Relaxed surfaces of PdMn3 (R-3m)

Miller indices refer to the conventional cell with roughly a = 5.5 Å, c = 20.3 Å. A slab's termination, or an adsorbate's site, needn't be the most stable one. Unless it was free, the lattice is the bulk crystal's, which may come from another functional.

A (02-21) slab (45 Mn and 15 Pd atoms, net moment 60.1 μB), relaxed in r2SCAN with the first 24 atoms held:
60
Lattice="5.4792 0 0 -2.7119 13.6064 0 0 0 26.1068" pbc="T T F"
Mn -0.024 3.902 10.612
Pd 2.727 3.929 10.603
Mn -1.342 10.701 10.584
Mn 1.355 10.706 10.604
Pd 0.059 1.474 11.868
Mn 2.81 1.502 11.86
Mn -1.281 8.304 11.867
Mn 1.416 8.309 11.887
Pd 0.033 5.963 12.415
Mn 2.773 5.963 12.415
Mn -1.323 12.767 12.415
Mn 1.417 12.767 12.415
Mn 4.13 3.618 12.943
Mn 1.348 3.623 12.964
Mn 2.736 10.425 12.971
Pd 0.008 10.452 12.963
Mn 1.408 1.226 14.247
Mn 4.19 1.221 14.227
Mn 0.09 8.025 14.219
Pd 2.819 7.998 14.228
Mn 1.41 5.684 14.775
Mn 4.149 5.684 14.775
Mn 0.054 12.487 14.775
Pd 2.793 12.487 14.775
Mn 0.007 2.056 7.088
Pd 2.772 2.027 7.271
Mn 1.313 13.311 7.633
Mn -0.065 6.755 7.705
Mn -1.391 13.317 7.702
Pd 2.697 6.452 7.818
Mn 1.287 4.219 8.179
Mn 4.017 4.214 8.2
Mn -0.074 10.836 8.186
Pd 2.661 11.138 8.333
Mn 2.823 8.638 9.282
Mn 1.449 1.801 9.495
Mn 4.156 1.792 9.505
Pd 0.07 8.578 9.553
Pd 0.043 13.035 10.045
Mn 1.396 6.25 10.066
Mn 4.146 6.242 10.053
Mn 2.778 13.075 10.067
Pd -0.023 3.352 15.331
Mn -1.376 10.14 15.347
Mn 1.396 10.142 15.332
Mn 2.703 3.337 15.352
Mn 0.178 0.918 16.537
Pd 2.91 0.913 16.492
Mn 1.548 7.679 16.645
Mn -1.258 7.688 16.657
Pd 2.845 5.287 17.073
Mn 0.102 5.303 17.203
Mn -1.317 12.244 17.227
Mn 1.44 12.255 17.261
Pd 2.749 9.91 17.554
Mn 1.386 2.929 17.701
Mn 0.038 9.853 17.739
Mn 4.104 2.95 17.801
Mn 2.286 0.613 18.947
Mn 5.06 0.651 18.972
